Relaxed structures: I-42d AgInS2(110) on Pnma Bi2S3(100)

2 cells of AgInS2(110) on 2 of Bi2S3(100), with [1-10] along [010]; the film is strained by −1.1% and −4.1% in the plane and +2.7% along its normal. The learned potential PET-MAD placed the film on the substrate, for up to three pairs of terminations. DFT then relaxed up to 6 Å on each side of the interface, with the rest of the substrate held and the rest of the film rigid, and the same atoms of each slab alone.

The interface (22 Ag, 32 Bi, 22 In and 92 S atoms), relaxed in r2SCAN+rVV10:
168
Lattice="7.9724 0 0 0 11.1017 0 0 0 60.48" pbc="T T F"
S 0.989 2.112 7.529
S 4.975 2.112 7.529
Bi 2.981 0.486 8.288
Bi 6.967 0.486 8.288
S 2.98 5.05 8.487
S 6.966 5.05 8.487
S 0.99 9.658 9.508
S 4.976 9.658 9.508
Bi 0.987 3.841 9.701
Bi 4.973 3.841 9.701
Bi 2.984 7.551 10.276
Bi 6.97 7.551 10.276
S 2.982 1.465 10.632
S 6.968 1.465 10.632
S 0.989 6.193 11.457
S 4.975 6.193 11.457
Bi 0.99 10.809 11.862
Bi 4.976 10.809 11.862
S 2.984 9.006 12.507
S 6.97 9.006 12.507
S 0.997 3.408 13.321
S 4.983 3.408 13.321
Bi 2.99 5.189 13.934
Bi 6.976 5.189 13.934
S 2.99 0.631 14.371
S 6.976 0.631 14.371
S 0.997 6.979 15.203
S 4.983 6.979 15.203
Bi 0.997 1.936 15.594
Bi 4.983 1.936 15.594
Bi 2.99 9.166 15.925
Bi 6.976 9.166 15.925
S 2.99 4.123 16.316
S 6.976 4.123 16.316
S 0.997 10.471 17.148
S 4.983 10.471 17.148
Bi 0.997 5.913 17.585
Bi 4.983 5.913 17.585
S 2.99 7.694 18.198
S 6.976 7.694 18.198
S 0.997 2.143 19.011
S 4.983 2.143 19.011
Bi 2.99 0.362 19.624
Bi 6.976 0.362 19.624
S 2.99 4.92 20.061
S 6.976 4.92 20.061
S 0.997 9.674 20.892
S 4.983 9.674 20.892
Bi 0.997 3.615 21.283
Bi 4.983 3.615 21.283
Bi 2.99 7.487 21.615
Bi 6.976 7.487 21.615
S 2.99 1.428 22.006
S 6.976 1.428 22.006
S 0.997 6.182 22.838
S 4.983 6.182 22.838
Bi 0.997 10.739 23.274
Bi 4.983 10.739 23.274
S 2.99 8.958 23.888
S 6.976 8.958 23.888
S 0.985 3.447 24.722
S 4.956 3.423 24.722
Bi 2.991 5.28 25.329
Bi 6.943 5.261 25.358
S 2.945 0.613 25.789
S 6.977 0.643 25.784
S 4.958 7.033 26.531
S 0.956 6.966 26.554
Bi 0.966 2.043 26.931
Bi 4.949 1.957 26.938
Bi 2.997 9.165 27.38
Bi 6.903 9.193 27.36
S 6.957 4.107 27.715
S 3.003 4.173 27.69
S 4.933 10.437 28.578
S 0.951 10.456 28.639
Bi 4.935 5.914 29.008
Bi 0.957 5.973 28.97
S 2.986 7.659 29.631
S 6.977 7.761 29.618
S 6.787 0.905 30.863
S 3.678 4.402 31.11
In 0.771 10.157 31.207
S 2.953 0.191 31.373
S 7.184 4.849 31.359
Ag 5.194 9.979 31.35
In 5.598 2.981 31.821
Ag 1.457 3.907 31.833
Ag 3.104 6.354 32.673
S 1.088 8.086 32.732
In 7.048 6.676 33.064
S 5.018 8.096 33.072
Ag 6.989 0.37 33.276
In 3.002 1.017 33.665
S 0.908 2.297 33.667
S 5.119 2.181 34.066
Ag 1.027 8.81 35.126
S 6.971 5.43 35.222
S 2.821 5.479 35.275
In 4.976 9.198 35.336
In 0.92 3.913 35.495
S 2.917 10.509 35.51
S 7.068 10.494 35.549
Ag 4.856 4.143 35.718
Ag 2.978 0.909 37.515
In 6.98 0.969 37.526
S 0.971 2.443 37.48
In 2.994 6.52 37.526
Ag 6.964 6.46 37.515
S 4.957 7.994 37.48
S 5.003 2.423 37.582
S 1.017 7.974 37.582
S 3.008 5.2 39.606
S 6.994 10.751 39.606
Ag 0.984 3.683 39.678
In 4.985 3.746 39.662
S 6.95 5.218 39.708
Ag 4.97 9.234 39.678
In 0.999 9.297 39.662
S 2.964 10.769 39.708
S 4.957 2.443 41.75
S 0.971 7.994 41.75
Ag 6.964 0.909 41.785
In 2.994 0.969 41.796
Ag 2.978 6.46 41.785
In 6.98 6.52 41.796
S 1.017 2.423 41.852
S 5.003 7.974 41.852
In 0.999 3.746 43.931
Ag 4.97 3.683 43.947
S 6.994 5.2 43.876
Ag 0.984 9.234 43.947
In 4.985 9.297 43.931
S 3.008 10.751 43.876
S 2.964 5.218 43.978
S 6.95 10.769 43.978
S 0.971 2.443 46.019
S 4.957 7.994 46.019
Ag 2.978 0.909 46.054
In 6.98 0.969 46.065
S 5.003 2.423 46.121
In 2.994 6.52 46.065
Ag 6.964 6.46 46.054
S 1.017 7.974 46.121
Ag 1.011 3.745 48.157
In 5.014 3.768 48.174
S 3.049 5.253 48.203
In 1.028 9.319 48.174
Ag 4.997 9.296 48.157
S 7.035 10.804 48.203
S 6.952 5.26 48.257
S 2.966 10.811 48.257
S 5.037 2.307 50.16
S 1.051 7.858 50.16
In 2.902 1.078 50.326
S 0.876 2.457 50.334
In 6.888 6.629 50.326
S 4.862 8.008 50.334
Ag 6.984 0.648 50.63
Ag 2.998 6.199 50.63
Ag 4.847 4.103 51.811
Ag 0.861 9.654 51.811
In 1.117 4.28 51.942
In 5.103 9.831 51.942
S 6.977 5.362 52.424
S 2.991 10.913 52.424
S 3.02 5.233 52.95
S 7.006 10.784 52.95

The strained slab of I-42d AgInS2(110) alone (22 Ag, 22 In and 44 S atoms), relaxed in r2SCAN+rVV10:
88
Lattice="7.9724 0 0 0 11.1017 0 0 0 35.84" pbc="T T F"
S 2.931 5.21 6.754
S 6.92 10.772 6.758
S 6.951 5.353 7.3
S 2.969 10.902 7.301
In 4.833 4.267 7.776
In 0.848 9.821 7.775
Ag 1.105 4.11 7.92
Ag 5.1 9.661 7.922
Ag 2.941 6.234 9.039
Ag 6.928 0.679 9.051
In 3.045 1.068 9.402
S 5.071 2.458 9.406
In 7.03 6.618 9.403
S 1.083 8.009 9.402
S 0.913 2.309 9.562
S 4.897 7.859 9.561
S 6.954 5.238 11.462
S 2.885 5.276 11.504
S 2.969 10.79 11.462
S 6.874 10.822 11.508
In 0.937 3.768 11.553
Ag 4.893 3.754 11.6
Ag 0.912 9.301 11.597
In 4.922 9.317 11.553
S 0.935 2.439 13.615
S 4.921 7.989 13.615
Ag 2.942 0.904 13.65
In 6.944 0.965 13.661
S 4.967 2.419 13.717
In 2.958 6.516 13.661
Ag 6.928 6.455 13.65
S 0.981 7.97 13.717
S 2.972 5.196 15.741
S 6.958 10.747 15.741
Ag 0.948 3.679 15.812
In 4.949 3.742 15.797
S 6.914 5.213 15.843
Ag 4.934 9.23 15.812
In 0.963 9.293 15.797
S 2.928 10.764 15.843
Ag 6.928 0.904 17.919
In 2.958 0.965 17.93
S 4.921 2.439 17.885
Ag 2.942 6.455 17.919
In 6.944 6.516 17.93
S 0.935 7.989 17.885
S 0.981 2.419 17.986
S 4.967 7.97 17.986
S 6.958 5.196 20.01
S 2.972 10.747 20.01
In 0.963 3.742 20.066
Ag 4.934 3.679 20.082
S 2.928 5.213 20.112
Ag 0.948 9.23 20.082
In 4.949 9.293 20.066
S 6.914 10.764 20.112
Ag 2.942 0.904 22.189
In 6.944 0.965 22.2
S 0.935 2.439 22.154
In 2.958 6.516 22.2
Ag 6.928 6.455 22.189
S 4.921 7.989 22.154
S 4.967 2.419 22.256
S 0.981 7.97 22.256
Ag 0.975 3.741 24.292
In 4.978 3.764 24.309
S 3.012 5.249 24.338
In 0.992 9.315 24.309
Ag 4.961 9.292 24.292
S 6.999 10.8 24.338
S 6.916 5.255 24.392
S 2.93 10.806 24.392
S 5.001 2.303 26.294
S 1.014 7.853 26.294
In 2.866 1.073 26.461
S 0.839 2.453 26.469
In 6.852 6.624 26.461
S 4.826 8.004 26.469
Ag 6.948 0.644 26.765
Ag 2.961 6.195 26.765
Ag 4.811 4.098 27.946
Ag 0.825 9.649 27.946
In 1.081 4.275 28.076
In 5.067 9.826 28.076
S 6.941 5.357 28.559
S 2.955 10.908 28.559
S 2.984 5.228 29.085
S 6.97 10.779 29.085
